Relaxed surfaces of W2Si (I4/mcm)

Miller indices refer to the conventional cell with roughly a = 6.0 Å, c = 4.9 Å. A slab's termination, or an adsorbate's site, needn't be the most stable one. Unless it was free, the lattice is the bulk crystal's, which may come from another functional.

A (211) slab (8 Si and 16 W atoms), relaxed in r2SCAN:
24
Lattice="4.8636 0 0 1.1676 7.6111 0 0 0 22.9157" pbc="T T F"
Si 1.853 6.625 7.288
W 4.292 3.28 7.808
W 4.239 6.027 7.966
Si 4.146 0.755 8.145
W 1.722 1.302 8.105
W 1.723 4.33 8.391
Si 3.024 2.605 9.763
W 1.8 6.837 9.913
W 4.217 4.847 10.231
W 0.561 2.204 10.314
W 3.022 0.268 10.629
Si 1.781 4.423 10.873
Si 5.418 6.158 12.043
W 3.01 2.702 12.287
W 0.607 0.766 12.602
W 2.982 5.734 12.685
W 5.399 3.744 13.003
Si 3.008 0.365 13.153
W 5.475 6.251 14.525
W 4.31 1.668 14.81
Si 1.885 2.215 14.771
W 2.96 4.554 14.95
W 2.907 7.301 15.108
Si 5.346 3.956 15.627

A (211) slab with H2O added as an adsorbate (2 H, 1 O, 16 Si and 32 W atoms), relaxed in r2SCAN with the first 24 atoms held:
51
Lattice="-3.696 7.6111 0 -6.0312 -7.6111 0 0 0 22.9157" pbc="T T F"
Si -9.042 -0.986 6.038
Si -4.178 -0.986 6.038
W -6.603 -4.331 6.558
W -5.436 3.28 6.558
W -6.656 -1.585 6.716
W -1.792 -1.585 6.716
Si -5.581 0.755 6.895
Si -0.717 0.755 6.895
W -8.006 1.302 6.855
W -3.142 1.302 6.855
W -4.308 -3.281 7.141
W -3.14 4.33 7.141
Si -6.704 2.605 8.513
Si -1.84 2.605 8.513
W -9.095 -0.774 8.663
W -4.231 -0.774 8.663
W -6.678 -2.764 8.981
W -5.51 4.847 8.981
W -5.47 -5.407 9.064
W -4.303 2.204 9.064
W -6.706 0.268 9.379
W -1.842 0.268 9.379
Si -4.25 -3.188 9.623
Si -3.083 4.423 9.623
Si -5.477 -1.454 10.797
Si -4.312 6.162 10.798
W -6.72 2.7 11.037
W -1.861 2.69 11.034
W -5.433 -6.841 11.35
W -7.917 -1.876 11.433
W -3.045 -1.884 11.419
W -4.255 0.762 11.362
W -5.501 -3.869 11.749
W -4.331 3.745 11.748
Si -6.726 0.364 11.902
Si -1.874 0.355 11.935
W -5.398 -1.343 13.279
W -4.238 6.251 13.28
Si -7.841 2.235 13.52
Si -2.977 2.218 13.484
W -6.571 -5.932 13.558
W -5.429 1.684 13.551
W -7.943 -3.05 13.697
W -3.071 -3.037 13.692
W -7.997 -0.292 13.859
W -3.143 -0.303 13.947
Si -5.554 -3.644 14.37
Si -4.383 3.949 14.374
O -2.806 -0.097 16.148
H -1.849 -0.257 16.197
H -3.231 -0.86 16.559

A (211) slab with NH3 added as an adsorbate (3 H, 1 N, 16 Si and 32 W atoms), relaxed in r2SCAN with the first 24 atoms held:
52
Lattice="-3.696 7.6111 0 -6.0312 -7.6111 0 0 0 22.9157" pbc="T T F"
Si -9.042 -0.986 6.038
Si -4.178 -0.986 6.038
W -6.603 -4.331 6.558
W -5.436 3.28 6.558
W -6.656 -1.585 6.716
W -1.792 -1.585 6.716
Si -5.581 0.755 6.895
Si -0.717 0.755 6.895
W -8.006 1.302 6.855
W -3.142 1.302 6.855
W -4.308 -3.281 7.141
W -3.14 4.33 7.141
Si -6.704 2.605 8.513
Si -1.84 2.605 8.513
W -9.095 -0.774 8.663
W -4.231 -0.774 8.663
W -6.678 -2.764 8.981
W -5.51 4.847 8.981
W -5.47 -5.407 9.064
W -4.303 2.204 9.064
W -6.706 0.268 9.379
W -1.842 0.268 9.379
Si -4.25 -3.188 9.623
Si -3.083 4.423 9.623
Si -5.479 -1.448 10.798
Si -4.308 6.157 10.798
W -6.723 2.691 11.033
W -1.854 2.702 11.039
W -4.268 0.77 11.349
W -7.906 -1.89 11.418
W -3.053 -1.877 11.433
W -9.118 0.757 11.363
W -5.5 -3.862 11.752
W -4.333 3.743 11.751
Si -6.738 0.354 11.936
Si -1.864 0.365 11.897
W -5.412 -1.36 13.281
W -4.23 6.278 13.276
W -6.601 -5.919 13.545
Si -7.84 2.216 13.464
Si -2.978 2.245 13.528
W -5.4 1.68 13.557
W -7.931 -3.017 13.709
W -3.082 -3.044 13.703
W -3.13 -0.288 13.855
W -8 -0.304 13.97
Si -5.547 -3.664 14.382
Si -4.387 3.975 14.372
N -7.848 0.027 16.173
H -7.853 1.008 16.43
H -6.977 -0.385 16.492
H -8.618 -0.435 16.644

A (332) slab (16 Si and 32 W atoms), relaxed in r2SCAN:
48
Lattice="8.4054 0 0 0 8.461 0 0 0 23.357" pbc="T T F"
Si 4.269 0.867 7.308
Si 8.339 0.867 7.308
W 5.068 5.28 7.642
W 7.54 5.28 7.642
W 6.304 7.78 7.554
W 6.304 2.44 7.669
Si 0.23 3.082 8.265
Si 3.972 3.082 8.265
W 2.101 1.439 8.632
W 2.101 4.729 8.69
W 0.727 7.359 8.711
W 3.475 7.359 8.711
W 4.967 1.11 9.848
W 7.641 1.11 9.848
W 6.304 3.785 9.883
Si 4.232 5.23 9.935
Si 8.376 5.23 9.935
W 6.304 6.754 9.852
W 2.101 0.346 11.001
W 0.742 3.116 10.996
W 3.461 3.116 10.996
W 2.101 5.982 11.115
Si 4.215 7.41 11.081
Si 8.393 7.41 11.081
W 6.304 2.479 12.242
Si 0.013 1.051 12.276
Si 4.19 1.051 12.276
W 4.945 5.345 12.361
W 7.663 5.345 12.361
W 6.304 8.116 12.356
Si 0.03 3.231 13.422
Si 4.173 3.231 13.422
W 2.101 1.707 13.505
W 2.101 4.676 13.474
W 0.764 7.351 13.509
W 3.439 7.351 13.509
W 4.93 1.102 14.646
W 7.678 1.102 14.646
W 6.304 3.732 14.667
W 6.304 7.022 14.725
Si 4.433 5.379 15.091
Si 8.175 5.379 15.091
W 0.865 3.181 15.715
W 3.337 3.181 15.715
W 2.101 6.021 15.688
W 2.101 0.681 15.803
Si 0.067 7.594 16.049
Si 4.136 7.594 16.049

A (332) slab with H2O added as an adsorbate (2 H, 1 O, 16 Si and 32 W atoms), relaxed in r2SCAN with the first 24 atoms held:
51
Lattice="8.4054 0 0 0 8.461 0 0 0 23.357" pbc="T T F"
Si 4.269 0.867 6.058
Si 8.339 0.867 6.058
W 6.304 7.78 6.304
W 6.304 2.44 6.419
W 5.068 5.28 6.392
W 7.54 5.28 6.392
Si 0.23 3.082 7.015
Si 3.972 3.082 7.015
W 2.101 1.439 7.382
W 2.101 4.729 7.44
W 0.727 7.359 7.461
W 3.475 7.359 7.461
W 4.967 1.11 8.598
W 7.641 1.11 8.598
W 6.304 3.785 8.633
W 6.304 6.754 8.602
Si 4.232 5.23 8.685
Si 8.376 5.23 8.685
W 0.742 3.116 9.746
W 3.461 3.116 9.746
W 2.101 0.346 9.751
Si 4.215 7.41 9.831
Si 8.393 7.41 9.831
W 2.101 5.982 9.865
Si 0.016 1.057 11.024
Si 4.197 1.051 11.027
W 6.311 2.484 10.989
W 7.672 5.334 11.116
W 4.955 5.352 11.109
W 6.307 8.119 11.104
Si 4.166 3.237 12.147
W 2.107 1.698 12.243
Si 0.038 3.226 12.22
W 2.092 4.668 12.24
W 0.762 7.354 12.254
W 3.44 7.355 12.265
W 4.926 1.142 13.407
W 7.665 1.092 13.38
W 6.28 3.738 13.403
W 6.33 7.017 13.47
Si 8.211 5.338 13.814
Si 4.464 5.417 13.859
W 3.362 3.24 14.435
W 2.129 6.053 14.421
W 2.029 0.701 14.552
W 0.874 3.102 14.584
Si 0.062 7.563 14.801
Si 4.15 7.64 14.792
H 7.341 3.267 16.378
O 8.293 3.21 16.572
H 0.025 2.342 16.973

A (332) slab with NH3 added as an adsorbate (3 H, 1 N, 16 Si and 32 W atoms), relaxed in r2SCAN with the first 24 atoms held:
52
Lattice="8.4054 0 0 0 8.461 0 0 0 23.357" pbc="T T F"
Si 4.269 0.867 6.058
Si 8.339 0.867 6.058
W 6.304 7.78 6.304
W 6.304 2.44 6.419
W 5.068 5.28 6.392
W 7.54 5.28 6.392
Si 0.23 3.082 7.015
Si 3.972 3.082 7.015
W 2.101 1.439 7.382
W 2.101 4.729 7.44
W 0.727 7.359 7.461
W 3.475 7.359 7.461
W 4.967 1.11 8.598
W 7.641 1.11 8.598
W 6.304 3.785 8.633
W 6.304 6.754 8.602
Si 4.232 5.23 8.685
Si 8.376 5.23 8.685
W 0.742 3.116 9.746
W 3.461 3.116 9.746
W 2.101 0.346 9.751
Si 4.215 7.41 9.831
Si 8.393 7.41 9.831
W 2.101 5.982 9.865
Si 0.004 1.051 11.027
Si 4.187 1.058 11.025
W 6.296 2.485 10.993
W 4.937 5.333 11.112
W 7.653 5.352 11.11
W 6.3 8.119 11.105
Si 0.036 3.235 12.147
W 2.094 1.694 12.244
Si 4.164 3.226 12.22
W 2.111 4.667 12.239
W 0.764 7.354 12.265
W 3.442 7.357 12.254
W 4.935 1.093 13.385
W 7.68 1.141 13.406
W 6.327 3.737 13.408
W 6.28 7.016 13.472
Si 4.392 5.342 13.79
Si 8.146 5.417 13.862
W 0.85 3.241 14.43
W 2.074 6.054 14.422
W 2.181 0.71 14.56
W 3.339 3.119 14.597
Si 0.059 7.644 14.792
Si 4.144 7.559 14.806
N 4.235 3.371 16.624
H 4.946 2.653 16.737
H 4.681 4.275 16.747
H 3.536 3.252 17.348
